Relaxed structures from a DFT study of O on P's site in free-standing monolayer phosphorene

They can include metastable forms and reference structures, such as a clean host or a free molecule. Learned potentials proposed many of the starting structures, and made any amorphous part.

A slab (OP143, charge -1, net moment 2 μB), relaxed in r2SCAN+rVV10:
144
Lattice="19.7268 0 0 0 27.5215 0 0 0 18" pbc="T T F"
P 3.353 27.011 7.729
P 3.305 17.925 7.847
P 6.598 17.924 7.849
P 4.972 21.038 7.83
P 8.272 21.045 7.84
P 1.662 21.062 7.837
P 3.328 22.508 7.834
P 6.622 22.505 7.832
P 1.687 25.548 7.766
P 5.016 25.566 7.794
P 1.585 2.679 7.877
P 4.899 2.701 7.913
P 8.191 2.713 7.938
P 1.643 11.858 7.933
P 4.931 11.861 7.931
P 8.216 11.859 7.928
P 11.503 11.859 7.929
P 14.793 11.857 7.933
P 18.082 11.857 7.935
P -0.001 13.326 7.909
P 3.287 13.328 7.908
P 6.575 13.33 7.905
P 9.861 13.328 7.906
P 13.15 13.326 7.908
P 16.438 13.325 7.91
P 1.658 16.457 7.863
P 4.95 16.456 7.861
P 8.243 16.457 7.864
P 11.53 16.46 7.868
P 14.812 16.459 7.87
P 18.096 16.459 7.868
P 0.015 17.927 7.854
P 9.888 17.929 7.854
P 13.173 17.931 7.858
P 16.455 17.93 7.86
P 11.562 21.079 7.858
P 14.842 21.101 7.872
P 18.1 21.079 7.856
P 0.021 22.54 7.866
P 9.906 22.531 7.855
P 13.196 22.563 7.882
P 16.482 22.575 7.891
P 8.276 25.641 7.867
P 11.563 25.672 7.909
P 0.16 27.135 7.861
P 6.612 27.085 7.851
P 9.901 27.126 7.91
P 11.479 2.722 7.986
P 14.751 2.719 8.019
P 3.23 4.132 7.983
P 6.542 4.177 7.957
P 9.832 4.185 7.979
P 13.116 4.194 8.005
P 16.388 4.188 7.985
P 19.686 4.168 7.98
P 1.63 7.273 7.995
P 4.903 7.265 7.988
P 8.195 7.273 7.988
P 11.482 7.281 7.987
P 14.772 7.283 7.996
P 18.064 7.274 7.997
P 3.271 8.742 7.976
P 6.548 8.733 7.977
P 9.836 8.745 7.973
P 16.423 8.745 7.98
P 19.712 8.738 7.983
P 13.126 8.751 7.97
P 14.88 25.75 7.967
P 18.162 25.781 7.999
P 13.185 27.167 7.967
P 16.514 27.245 8.03
P 18.037 2.716 8.146
O 0.371 0.336 9.374
P 3.294 0.272 9.827
P 1.453 1.531 9.826
P 0.024 18.768 9.943
P 3.313 18.764 9.936
P 6.606 18.759 9.94
P 9.898 18.765 9.946
P 13.183 18.772 9.949
P 1.671 20.234 9.93
P 4.962 20.227 9.93
P 8.251 20.228 9.938
P 11.54 20.237 9.949
P 18.108 20.236 9.944
P 3.335 23.327 9.927
P 6.618 23.321 9.932
P 1.701 24.805 9.894
P 4.98 24.79 9.91
P 6.546 0.357 9.965
P 9.834 0.394 10.021
P 4.869 1.798 9.968
P 8.172 1.843 10.016
P 1.636 11.064 10.041
P 4.923 11.066 10.039
P 8.204 11.063 10.037
P 11.493 11.065 10.038
P 14.783 11.064 10.041
P 18.075 11.064 10.043
P 0.008 14.187 9.99
P 3.296 14.188 9.989
P 6.584 14.189 9.988
P 9.872 14.186 9.99
P 13.159 14.183 9.992
P 16.446 14.184 9.992
P 1.653 15.656 9.968
P 4.941 15.657 9.967
P 8.23 15.656 9.97
P 11.518 15.653 9.972
P 14.803 15.652 9.973
P 18.091 15.653 9.971
P 16.464 18.768 9.951
P 14.826 20.241 9.956
P 0.053 23.348 9.963
P 9.905 23.338 9.959
P 13.203 23.371 9.986
P 16.498 23.387 9.995
P 8.254 24.797 9.957
P 11.54 24.819 9.992
P 14.845 24.848 10.03
P 18.162 24.846 10.041
P 13.113 0.42 10.076
P 16.447 0.524 10.144
P 11.46 1.878 10.074
P 14.731 1.909 10.13
P 3.249 4.951 10.09
P 6.545 4.966 10.067
P 9.831 4.991 10.084
P 13.117 5.015 10.104
P 16.395 5.011 10.084
P 19.72 4.983 10.073
P 4.895 6.424 10.083
P 8.179 6.45 10.086
P 1.633 6.453 10.094
P 11.466 6.474 10.091
P 14.76 6.491 10.101
P 18.067 6.451 10.093
P 3.28 9.596 10.061
P 6.561 9.592 10.061
P 9.848 9.596 10.059
P 13.136 9.596 10.058
P 16.428 9.596 10.064
P 19.718 9.595 10.064
P 17.931 2.141 10.271

A slab (OP143, charge -1), relaxed in HSE06:
144
Lattice="19.7035 0 0 0 27.4992 0 0 0 18" pbc="T T F"
P 1.718 25.459 7.815
P 3.356 26.952 7.8
P 3.343 22.454 7.943
P 6.627 22.459 7.947
P 5.025 25.518 7.875
P 8.285 25.603 7.939
P 6.616 27.04 7.912
P 1.508 2.652 7.998
P 4.866 2.681 7.982
P 8.163 2.716 7.98
P 11.456 2.741 8.006
P 14.75 2.784 8
P 6.502 4.168 8.015
P 9.799 4.192 8.017
P 13.087 4.217 8.032
P 19.647 4.205 8.019
P 16.329 4.329 7.973
P 1.656 16.436 8.045
P 4.945 16.435 8.044
P 8.235 16.435 8.049
P 0.015 17.906 8.027
P 3.302 17.902 8.02
P 6.592 17.901 8.024
P 9.879 17.905 8.03
P 13.16 17.909 8.034
P 16.437 17.908 8.035
P 1.673 21.013 7.973
P 4.984 20.984 7.968
P 8.279 21.003 7.984
P 11.563 21.04 8.001
P 18.084 21.036 7.995
P 14.834 21.062 8.014
P 0.033 22.491 7.976
P 9.909 22.49 7.973
P 13.193 22.526 8
P 16.472 22.536 8.008
P 11.577 25.639 7.975
P 14.901 25.727 8.046
P 0.194 27.049 7.958
P 9.91 27.087 7.96
P 13.201 27.134 7.998
P 17.954 2.811 8.125
P 3.175 4.083 8.078
P 1.614 7.281 8.085
P 4.876 7.278 8.079
P 8.166 7.297 8.074
P 11.452 7.324 8.059
P 14.72 7.325 8.061
P 18.025 7.28 8.087
P 6.515 8.749 8.096
P 19.672 8.745 8.098
P 3.248 8.755 8.095
P 9.8 8.776 8.089
P 13.085 8.807 8.079
P 16.392 8.762 8.089
P 1.631 11.859 8.093
P 4.914 11.865 8.094
P 8.195 11.869 8.092
P 11.478 11.868 8.094
P 14.767 11.86 8.092
P 18.052 11.857 8.093
P 3.272 13.33 8.086
P 6.555 13.336 8.086
P 9.839 13.337 8.086
P 13.127 13.33 8.087
P 16.413 13.326 8.087
P 19.694 13.326 8.087
P 11.519 16.437 8.053
P 14.797 16.437 8.054
P 18.076 16.438 8.051
P 18.149 25.721 8.072
P 16.538 27.215 8.134
O 0.469 0.157 9.468
P 3.264 0.268 9.871
P 1.358 1.486 9.935
P 1.721 24.767 9.941
P 6.549 0.347 9.996
P 9.849 0.406 10.037
P 4.858 1.766 10.005
P 8.171 1.837 10.033
P 0.07 23.317 10.044
P 3.352 23.294 10.006
P 6.63 23.305 10.012
P 9.915 23.335 10.04
P 4.988 24.767 9.977
P 8.261 24.785 10.016
P 13.154 0.47 10.059
P 11.47 1.894 10.068
P 14.785 1.945 10.079
P 6.518 4.952 10.104
P 9.807 4.986 10.104
P 13.09 5.018 10.117
P 16.342 4.991 10.092
P 19.666 4.961 10.116
P 4.865 6.404 10.139
P 8.151 6.434 10.133
P 11.438 6.469 10.122
P 14.726 6.496 10.127
P 1.645 15.643 10.134
P 4.929 15.645 10.134
P 8.216 15.646 10.137
P 11.502 15.639 10.139
P 14.784 15.637 10.14
P 18.066 15.639 10.137
P 6.607 18.747 10.09
P 0.03 18.76 10.091
P 3.314 18.754 10.083
P 9.895 18.754 10.095
P 13.175 18.762 10.099
P 16.451 18.76 10.101
P 1.676 20.225 10.062
P 4.965 20.215 10.062
P 8.25 20.217 10.073
P 11.534 20.228 10.083
P 14.815 20.234 10.091
P 18.093 20.229 10.078
P 13.206 23.368 10.07
P 16.489 23.377 10.082
P 11.548 24.817 10.05
P 14.846 24.849 10.098
P 18.161 24.822 10.107
P 16.535 0.619 10.19
P 18.045 2.2 10.2
P 3.22 4.934 10.151
P 1.602 6.432 10.152
P 18.015 6.432 10.152
P 3.261 9.573 10.174
P 6.537 9.575 10.173
P 9.821 9.584 10.171
P 13.101 9.588 10.167
P 16.394 9.569 10.172
P 19.681 9.566 10.176
P 1.618 11.039 10.172
P 4.9 11.047 10.173
P 8.177 11.048 10.169
P 14.756 11.045 10.171
P 18.04 11.037 10.172
P 11.461 11.059 10.175
P 0.004 14.171 10.155
P 3.286 14.175 10.154
P 6.571 14.177 10.154
P 9.854 14.174 10.155
P 13.141 14.168 10.156
P 16.425 14.168 10.156

A slab (OP143, charge -2, net moment 1 μB), relaxed in r2SCAN+rVV10:
144
Lattice="19.7268 0 0 0 27.5215 0 0 0 18" pbc="T T F"
P 0 26.928 7.748
P 1.63 25.511 7.885
P 18.098 25.511 7.884
P 1.591 2.756 8.016
P 18.137 2.755 8.015
P 0.001 4.288 7.961
P 1.654 7.314 8.023
P 4.939 7.289 8.043
P 14.789 7.289 8.042
P 18.074 7.314 8.023
P 6.59 8.747 8.042
P 13.138 8.747 8.041
P 0.001 8.776 8.022
P 3.306 8.774 8.027
P 16.422 8.774 8.027
P 1.647 11.888 8.028
P 4.939 11.885 8.033
P 8.223 11.88 8.035
P 11.505 11.88 8.035
P 14.789 11.885 8.033
P 18.081 11.888 8.028
P 9.864 13.35 8.04
P 0 13.356 8.029
P 3.294 13.354 8.033
P 6.583 13.352 8.038
P 13.145 13.352 8.038
P 16.434 13.354 8.033
P 0 17.938 8.043
P 1.652 21.034 8.045
P 18.075 21.034 8.045
P 0.001 22.49 7.992
P 3.293 22.507 8.046
P 16.435 22.507 8.046
P 3.201 27.063 7.959
P 16.527 27.064 7.958
P 4.897 2.676 8.093
P 8.207 2.66 8.147
P 11.52 2.659 8.147
P 14.83 2.676 8.092
P 6.563 4.127 8.112
P 9.864 4.118 8.125
P 13.164 4.127 8.111
P 3.286 4.171 8.062
P 16.442 4.171 8.061
P 8.221 7.265 8.063
P 11.506 7.265 8.063
P 9.864 8.732 8.051
P 1.647 16.472 8.05
P 4.937 16.473 8.057
P 8.223 16.471 8.059
P 11.504 16.471 8.059
P 14.791 16.473 8.057
P 18.081 16.472 8.05
P 3.292 17.94 8.056
P 6.582 17.94 8.068
P 9.864 17.94 8.067
P 13.146 17.94 8.068
P 16.436 17.94 8.056
P 4.941 21.043 8.073
P 14.786 21.043 8.073
P 8.222 21.066 8.086
P 11.506 21.066 8.086
P 6.573 22.527 8.076
P 9.864 22.535 8.089
P 13.155 22.527 8.076
P 4.906 25.665 8.061
P 8.212 25.683 8.104
P 11.516 25.683 8.104
P 14.821 25.665 8.061
P 6.545 27.135 8.111
P 9.864 27.146 8.14
P 13.182 27.135 8.111
P 3.041 0.409 10.04
P 16.687 0.41 10.04
P 1.625 24.832 10.047
P 18.102 24.832 10.046
P 1.496 2.06 10.148
P 18.232 2.061 10.147
P 0 5.048 10.078
P 1.649 6.505 10.123
P 4.927 6.48 10.146
P 14.801 6.479 10.145
P 18.078 6.505 10.123
P 0 9.594 10.119
P 3.293 9.595 10.123
P 6.579 9.586 10.136
P 9.864 9.583 10.144
P 13.148 9.586 10.135
P 16.435 9.595 10.123
P 1.646 11.061 10.122
P 4.939 11.059 10.129
P 8.223 11.053 10.136
P 11.504 11.052 10.136
P 14.788 11.059 10.129
P 18.081 11.061 10.122
P 0 14.17 10.13
P 3.289 14.169 10.134
P 6.579 14.167 10.142
P 9.864 14.162 10.146
P 13.148 14.167 10.142
P 16.439 14.169 10.134
P 1.645 15.638 10.144
P 4.935 15.635 10.148
P 14.793 15.635 10.148
P 18.083 15.638 10.144
P 0 18.76 10.144
P 3.262 23.343 10.137
P 16.465 23.343 10.137
P 0 23.355 10.082
P 4.895 24.821 10.148
P 14.832 24.821 10.147
P 6.489 0.393 10.214
P 13.239 0.393 10.213
O 0 1.288 10.158
P 4.768 1.826 10.172
P 14.959 1.825 10.171
P 8.173 1.863 10.25
P 11.554 1.863 10.249
P 3.278 5.02 10.151
P 6.559 4.997 10.188
P 9.864 4.991 10.201
P 13.168 4.997 10.187
P 16.45 5.02 10.151
P 8.215 6.457 10.171
P 11.513 6.457 10.171
P 8.224 15.633 10.154
P 11.504 15.633 10.154
P 3.285 18.759 10.155
P 6.579 18.754 10.17
P 9.864 18.758 10.171
P 13.149 18.754 10.17
P 16.442 18.76 10.155
P 1.641 20.23 10.156
P 4.935 20.223 10.167
P 8.22 20.226 10.179
P 11.507 20.226 10.179
P 14.793 20.223 10.167
P 18.086 20.231 10.156
P 6.556 23.368 10.165
P 9.864 23.368 10.182
P 13.172 23.368 10.164
P 8.208 24.829 10.185
P 11.519 24.829 10.185
P 9.864 0.407 10.252

A slab (OP143, charge -2, net moment 1 μB), relaxed in r2SCAN+rVV10:
144
Lattice="19.7268 0 0 0 27.5215 0 0 0 18" pbc="T T F"
P 1.712 25.471 7.809
P 3.358 26.956 7.778
P 4.873 2.68 7.941
P 8.171 2.711 7.934
P 5.028 25.52 7.86
P 8.288 25.603 7.924
P 6.62 27.042 7.883
P 0.187 27.068 7.937
P 9.915 27.088 7.935
P 1.52 2.651 7.962
P 11.466 2.734 7.967
P 14.762 2.767 7.977
P 3.184 4.087 8.035
P 6.511 4.168 7.969
P 9.809 4.189 7.97
P 13.102 4.207 7.994
P 19.667 4.191 7.998
P 16.353 4.302 7.951
P 8.175 7.31 8.043
P 11.462 7.336 8.03
P 14.737 7.336 8.041
P 1.671 21.014 8.019
P 4.985 20.984 8.01
P 8.282 20.999 8.021
P 11.57 21.038 8.041
P 18.102 21.037 8.045
P 0.029 22.492 8.013
P 3.342 22.454 7.974
P 6.63 22.455 7.973
P 9.913 22.486 7.997
P 13.202 22.524 8.031
P 16.487 22.537 8.044
P 11.58 25.637 7.963
P 14.908 25.726 8.04
P 13.206 27.133 7.977
P 17.985 2.783 8.129
P 1.616 7.297 8.064
P 4.883 7.291 8.051
P 18.047 7.295 8.067
P 3.254 8.77 8.081
P 6.524 8.764 8.077
P 9.81 8.789 8.069
P 13.098 8.818 8.064
P 16.41 8.775 8.08
P 19.696 8.761 8.09
P 1.633 11.879 8.119
P 4.921 11.885 8.115
P 8.202 11.888 8.109
P 11.486 11.887 8.113
P 14.781 11.879 8.115
P 18.072 11.877 8.12
P 3.276 13.349 8.124
P 13.138 13.348 8.122
P 16.429 13.344 8.127
P 19.717 13.345 8.127
P 6.562 13.356 8.119
P 9.846 13.356 8.119
P 1.656 16.446 8.106
P 4.949 16.444 8.101
P 8.24 16.444 8.103
P 11.527 16.447 8.108
P 14.809 16.448 8.114
P 18.094 16.449 8.114
P 0.013 17.915 8.092
P 3.305 17.911 8.082
P 6.597 17.91 8.081
P 9.885 17.913 8.086
P 13.17 17.917 8.094
P 16.452 17.917 8.1
P 14.847 21.064 8.061
P 18.17 25.733 8.069
P 16.546 27.216 8.119
O 0.456 0.177 9.455
P 3.27 0.265 9.858
P 1.379 1.495 9.914
P 6.554 0.348 9.982
P 9.85 0.404 10.026
P 13.153 0.459 10.049
P 4.862 1.767 9.985
P 8.175 1.838 10.01
P 11.473 1.889 10.05
P 3.352 23.325 10.043
P 1.718 24.798 9.959
P 4.992 24.792 9.992
P 8.263 24.806 10.034
P 14.788 1.928 10.072
P 3.228 4.933 10.129
P 6.527 4.948 10.082
P 9.816 4.981 10.08
P 13.1 5.013 10.096
P 16.36 4.99 10.077
P 19.695 4.963 10.105
P 1.61 6.433 10.141
P 4.876 6.401 10.126
P 8.16 6.43 10.117
P 18.036 6.429 10.141
P 11.447 6.464 10.107
P 14.738 6.49 10.115
P 1.677 20.24 10.133
P 4.969 20.23 10.133
P 8.255 20.231 10.142
P 18.11 20.243 10.15
P 0.067 23.349 10.084
P 6.632 23.327 10.05
P 9.917 23.355 10.076
P 13.212 23.39 10.109
P 16.504 23.406 10.123
P 11.551 24.837 10.067
P 14.854 24.872 10.118
P 18.179 24.856 10.127
P 16.541 0.602 10.188
P 18.054 2.175 10.214
P 3.268 9.569 10.188
P 6.545 9.568 10.186
P 9.829 9.577 10.183
P 13.111 9.581 10.178
P 16.41 9.565 10.187
P 19.704 9.563 10.192
P 1.622 11.034 10.206
P 4.908 11.041 10.206
P 8.185 11.041 10.201
P 14.768 11.039 10.202
P 18.06 11.032 10.206
P 11.469 11.053 10.205
P 0.003 14.172 10.222
P 3.291 14.176 10.221
P 6.577 14.177 10.221
P 9.861 14.174 10.221
P 13.149 14.168 10.221
P 16.439 14.169 10.222
P 1.647 15.643 10.211
P 4.935 15.647 10.211
P 8.222 15.647 10.214
P 11.509 15.641 10.214
P 14.795 15.638 10.216
P 18.085 15.639 10.215
P 0.028 18.775 10.172
P 3.317 18.768 10.164
P 6.611 18.76 10.169
P 9.9 18.767 10.174
P 13.183 18.777 10.177
P 16.464 18.775 10.181
P 11.54 20.243 10.151
P 14.826 20.248 10.163

A slab (OP143, charge +1, net moment 2 μB), relaxed in HSE06:
144
Lattice="19.7035 0 0 0 27.4992 0 0 0 18" pbc="T T F"
P 1.574 2.662 7.847
P 1.684 25.496 7.819
P 5.006 25.524 7.847
P 3.343 26.96 7.755
P 4.884 2.683 7.882
P 8.173 2.697 7.909
P 3.217 4.115 7.934
P 6.525 4.158 7.906
P 9.814 4.166 7.928
P 16.358 4.18 7.925
P 19.655 4.155 7.926
P 1.621 7.266 7.911
P 4.89 7.26 7.904
P 8.178 7.269 7.904
P 11.463 7.279 7.901
P 14.749 7.282 7.909
P 18.038 7.27 7.908
P 3.259 8.737 7.891
P 6.532 8.727 7.892
P 9.817 8.74 7.887
P 13.105 8.749 7.884
P 16.399 8.743 7.893
P 19.684 8.735 7.896
P 1.635 11.867 7.876
P 4.918 11.87 7.874
P 8.2 11.87 7.872
P 11.486 11.87 7.873
P 14.772 11.867 7.875
P 18.056 11.866 7.877
P 3.277 13.337 7.875
P 6.561 13.338 7.873
P 9.845 13.336 7.874
P 13.131 13.335 7.875
P 16.416 13.335 7.876
P 19.698 13.336 7.876
P 1.652 16.463 7.889
P 4.939 16.463 7.888
P 8.229 16.465 7.891
P 11.514 16.467 7.894
P 14.793 16.466 7.896
P 18.072 16.465 7.894
P 0.011 17.932 7.904
P 3.297 17.929 7.898
P 6.585 17.928 7.902
P 9.873 17.931 7.906
P 13.155 17.935 7.909
P 16.434 17.935 7.91
P 1.658 21.041 7.917
P 4.964 21.019 7.912
P 8.26 21.031 7.923
P 11.547 21.064 7.939
P 18.078 21.059 7.936
P 0.02 22.519 7.942
P 3.322 22.485 7.913
P 6.61 22.485 7.914
P 9.893 22.511 7.937
P 8.265 25.604 7.917
P 6.6 27.042 7.878
P 0.161 27.086 7.884
P 9.888 27.087 7.938
P 11.459 2.707 7.957
P 14.729 2.703 7.99
P 13.095 4.176 7.951
P 14.823 21.082 7.951
P 13.181 22.542 7.96
P 16.461 22.552 7.966
P 11.552 25.642 7.961
P 14.867 25.726 8.022
P 13.171 27.135 8
P 18.002 2.713 8.116
P 18.134 25.741 8.052
P 16.499 27.217 8.072
O 0.376 0.339 9.366
P 3.283 0.286 9.824
P 1.443 1.539 9.8
P 4.858 1.81 9.935
P 1.697 24.788 9.941
P 6.533 0.373 9.958
P 9.819 0.416 10.015
P 8.156 1.859 9.983
P 11.441 1.9 10.043
P 3.238 4.963 10.012
P 6.529 4.978 9.986
P 9.813 5.003 10.002
P 13.097 5.028 10.019
P 16.369 5.022 9.996
P 19.687 4.994 9.994
P 4.88 6.433 9.986
P 1.623 6.461 9.999
P 8.162 6.457 9.988
P 11.447 6.481 9.991
P 14.737 6.501 10.001
P 18.038 6.461 9.993
P 3.268 9.58 9.963
P 6.546 9.578 9.962
P 9.831 9.582 9.959
P 13.116 9.583 9.958
P 16.405 9.581 9.964
P 19.689 9.579 9.966
P 1.627 11.047 9.956
P 4.909 11.048 9.954
P 8.189 11.044 9.951
P 11.474 11.048 9.952
P 14.762 11.047 9.955
P 18.048 11.048 9.958
P 0.004 14.156 9.956
P 3.287 14.158 9.955
P 6.571 14.159 9.954
P 9.856 14.157 9.954
P 13.14 14.154 9.956
P 16.424 14.154 9.957
P 1.646 15.625 9.963
P 4.93 15.625 9.961
P 8.216 15.623 9.963
P 11.501 15.62 9.965
P 14.783 15.621 9.967
P 18.066 15.623 9.966
P 0.021 18.742 9.989
P 3.304 18.738 9.982
P 6.595 18.734 9.987
P 9.884 18.741 9.991
P 13.166 18.747 9.994
P 16.443 18.743 9.996
P 1.665 20.209 9.992
P 4.952 20.201 9.991
P 8.239 20.201 9.999
P 11.525 20.211 10.008
P 14.807 20.215 10.015
P 18.085 20.211 10.005
P 0.051 23.33 10.021
P 3.329 23.311 9.986
P 6.609 23.312 9.991
P 9.893 23.332 10.017
P 13.188 23.364 10.041
P 16.478 23.374 10.05
P 4.969 24.777 9.955
P 8.243 24.787 10
P 11.528 24.81 10.036
P 13.096 0.449 10.077
P 14.711 1.94 10.099
P 14.83 24.837 10.076
P 18.139 24.83 10.09
P 16.423 0.556 10.155
P 17.903 2.187 10.245

A slab (OP143, charge +1), relaxed in HSE06:
144
Lattice="19.7035 0 0 0 27.4992 0 0 0 18" pbc="T T F"
P 1.65 16.44 7.593
P 4.936 16.437 7.592
P 8.223 16.439 7.596
P 11.506 16.443 7.599
P 14.787 16.444 7.6
P 18.069 16.443 7.598
P 0.009 17.912 7.584
P 3.294 17.909 7.578
P 6.579 17.908 7.581
P 9.864 17.913 7.586
P 13.147 17.916 7.589
P 16.429 17.915 7.59
P 4.943 21.039 7.588
P 8.234 21.039 7.595
P 1.645 21.057 7.595
P 11.525 21.067 7.615
P 14.805 21.083 7.626
P 18.069 21.068 7.612
P 0.007 22.535 7.646
P 3.301 22.511 7.615
P 6.589 22.507 7.614
P 9.869 22.521 7.637
P 1.653 25.585 7.628
P 4.979 25.586 7.642
P 3.322 27.039 7.608
P 18.115 2.815 7.726
P 1.646 11.829 7.708
P 4.929 11.823 7.717
P 8.21 11.822 7.72
P 11.491 11.828 7.717
P 14.777 11.835 7.719
P 18.064 11.836 7.715
P 0.006 13.301 7.658
P 3.291 13.296 7.661
P 6.571 13.293 7.666
P 9.849 13.296 7.666
P 13.132 13.3 7.663
P 16.421 13.303 7.659
P 13.161 22.547 7.664
P 16.445 22.556 7.667
P 8.234 25.647 7.72
P 6.578 27.099 7.746
P 1.592 2.744 7.782
P 4.919 2.71 7.838
P 3.286 8.708 7.835
P 6.562 8.69 7.849
P 13.117 8.702 7.841
P 16.412 8.722 7.84
P 19.7 8.7 7.827
P 11.504 25.647 7.752
P 14.817 25.702 7.796
P 18.13 25.766 7.846
P 9.864 27.125 7.81
P 0.123 27.163 7.757
P 8.213 2.708 7.914
P 3.268 4.163 7.901
P 6.57 4.182 7.908
P 0.028 4.301 7.899
P 1.645 7.24 7.889
P 4.916 7.227 7.89
P 8.204 7.223 7.913
P 11.485 7.224 7.94
P 18.041 7.245 7.938
P 9.844 8.691 7.856
P 13.132 27.125 7.903
P 16.45 27.195 7.874
P 9.866 4.168 8.004
P 14.777 7.25 7.952
P 11.519 2.713 8.051
P 13.145 4.208 8.123
P 14.687 2.628 8.183
P 16.454 3.749 8.797
O 0.317 0.412 9.253
P 3.259 0.291 9.702
P 1.43 1.565 9.708
P 0.007 14.181 9.711
P 3.29 14.179 9.714
P 6.573 14.18 9.717
P 9.857 14.18 9.718
P 13.14 14.181 9.716
P 16.426 14.182 9.712
P 1.65 15.648 9.682
P 4.932 15.647 9.683
P 8.215 15.648 9.686
P 11.499 15.648 9.688
P 14.783 15.648 9.688
P 18.069 15.648 9.685
P 0.014 18.739 9.659
P 3.295 18.737 9.653
P 6.58 18.733 9.657
P 9.868 18.737 9.663
P 13.153 18.741 9.666
P 16.434 18.739 9.667
P 1.655 20.206 9.661
P 4.939 20.202 9.659
P 8.223 20.2 9.665
P 11.51 20.206 9.677
P 14.796 20.208 9.683
P 18.076 20.205 9.673
P 0.038 23.302 9.742
P 3.304 23.294 9.705
P 6.579 23.282 9.709
P 9.856 23.277 9.738
P 1.673 24.773 9.715
P 4.945 24.757 9.718
P 1.644 11.083 9.814
P 4.925 11.078 9.826
P 8.203 11.076 9.828
P 11.485 11.087 9.825
P 14.772 11.097 9.827
P 18.068 11.095 9.822
P 13.161 23.308 9.765
P 16.464 23.32 9.769
P 8.218 24.75 9.768
P 11.493 24.748 9.795
P 14.811 24.776 9.826
P 6.507 0.337 9.86
P 9.782 0.335 9.932
P 4.85 1.802 9.871
P 17.691 2.274 9.86
P 0 9.622 9.867
P 3.282 9.61 9.879
P 6.562 9.605 9.889
P 9.847 9.613 9.891
P 13.132 9.628 9.877
P 16.419 9.638 9.877
P 18.115 24.784 9.851
P 16.435 0.433 9.979
P 8.145 1.811 9.957
P 3.268 4.957 9.997
P 6.549 4.97 10
P 19.695 5.026 10.028
P 4.905 6.438 9.987
P 1.661 6.469 9.991
P 8.176 6.462 10.017
P 13.013 0.224 10.05
P 11.438 1.778 10.088
P 9.831 5.003 10.077
P 11.449 6.511 10.064
P 14.713 6.64 10.089
P 18.129 6.599 10.067
P 14.635 1.685 10.209
P 13.131 5.083 10.18
P 16.401 5.306 10.422

A slab (OP143, net moment 1 μB), relaxed in HSE06:
144
Lattice="19.7035 0 0 0 27.4992 0 0 0 18" pbc="T T F"
P 1.579 2.651 7.828
P 3.35 26.949 7.773
P 4.889 2.674 7.866
P 8.178 2.686 7.894
P 11.463 2.698 7.94
P 3.222 4.108 7.911
P 19.661 4.147 7.901
P 6.531 4.153 7.882
P 9.817 4.161 7.905
P 13.098 4.172 7.927
P 16.361 4.175 7.897
P 1.626 7.273 7.895
P 4.895 7.266 7.888
P 8.183 7.274 7.889
P 11.466 7.284 7.886
P 14.752 7.287 7.895
P 18.042 7.276 7.893
P 3.265 8.745 7.888
P 6.537 8.736 7.891
P 16.403 8.75 7.89
P 19.688 8.741 7.893
P 9.822 8.75 7.886
P 13.108 8.757 7.883
P 1.64 11.877 7.907
P 4.924 11.879 7.907
P 8.205 11.878 7.906
P 11.49 11.877 7.907
P 14.776 11.876 7.908
P 18.061 11.876 7.909
P -0.001 13.346 7.923
P 3.282 13.347 7.923
P 6.566 13.349 7.923
P 9.849 13.347 7.924
P 13.135 13.345 7.925
P 16.419 13.345 7.924
P 1.69 25.485 7.85
P 5.012 25.51 7.882
P 6.605 27.03 7.895
P 0.167 27.074 7.899
P 14.732 2.696 7.969
P 1.657 16.465 7.962
P 4.945 16.464 7.962
P 8.234 16.465 7.966
P 11.518 16.467 7.969
P 14.797 16.467 7.97
P 18.076 16.467 7.967
P 0.016 17.934 7.982
P 3.302 17.932 7.977
P 6.591 17.931 7.981
P 9.877 17.935 7.985
P 13.159 17.938 7.988
P 16.437 17.937 7.989
P 1.663 21.034 7.991
P 4.97 21.01 7.986
P 8.265 21.021 7.998
P 11.551 21.054 8.014
P 14.826 21.074 8.025
P 18.082 21.051 8.008
P 0.025 22.511 8.006
P 3.327 22.478 7.978
P 6.616 22.478 7.978
P 9.897 22.504 8.002
P 13.184 22.536 8.024
P 16.465 22.545 8.03
P 8.269 25.588 7.951
P 11.554 25.625 7.992
P 9.892 27.075 7.953
P 13.174 27.121 8.011
P 18.005 2.708 8.097
P 14.87 25.709 8.05
P 18.141 25.732 8.079
P 16.502 27.205 8.083
O 0.379 0.344 9.371
P 3.288 0.294 9.831
P 1.448 1.55 9.792
P 4.863 1.822 9.924
P 6.538 0.382 9.963
P 9.824 0.423 10.019
P 8.162 1.87 9.974
P 11.446 1.91 10.03
P 3.243 4.957 9.986
P 6.534 4.971 9.96
P 9.817 4.997 9.976
P 13.1 5.021 9.993
P 16.373 5.015 9.966
P 19.692 4.988 9.966
P 4.885 6.428 9.964
P 1.627 6.456 9.976
P 8.167 6.453 9.966
P 11.451 6.477 9.969
P 14.741 6.495 9.981
P 18.043 6.453 9.97
P 3.273 9.566 9.966
P 6.551 9.563 9.968
P 9.835 9.567 9.966
P 13.12 9.568 9.964
P 16.409 9.567 9.968
P 19.693 9.565 9.969
P 1.632 11.034 9.976
P 4.914 11.035 9.976
P 8.193 11.033 9.974
P 11.478 11.036 9.975
P 14.766 11.034 9.977
P 18.053 11.034 9.978
P 0.008 14.145 10.01
P 3.292 14.147 10.009
P 6.576 14.147 10.01
P 9.86 14.145 10.011
P 13.144 14.142 10.012
P 16.428 14.143 10.011
P 1.65 15.615 10.028
P 4.935 15.616 10.028
P 8.221 15.615 10.031
P 11.505 15.612 10.033
P 14.787 15.611 10.033
P 18.07 15.613 10.031
P 3.334 23.32 10.042
P 6.614 23.319 10.046
P 1.702 24.798 9.979
P 4.975 24.787 9.996
P 8.247 24.798 10.041
P 13.102 0.456 10.076
P 14.715 1.95 10.081
P 0.025 18.741 10.066
P 3.309 18.737 10.06
P 6.6 18.732 10.066
P 9.889 18.739 10.07
P 13.171 18.745 10.072
P 16.447 18.742 10.073
P 1.669 20.21 10.067
P 4.958 20.202 10.067
P 8.244 20.204 10.075
P 11.529 20.213 10.084
P 14.811 20.217 10.09
P 18.089 20.212 10.079
P 0.056 23.342 10.075
P 9.898 23.339 10.073
P 13.192 23.371 10.096
P 16.482 23.385 10.104
P 11.532 24.822 10.075
P 14.834 24.85 10.113
P 18.144 24.842 10.125
P 16.427 0.564 10.155
P 17.913 2.192 10.227
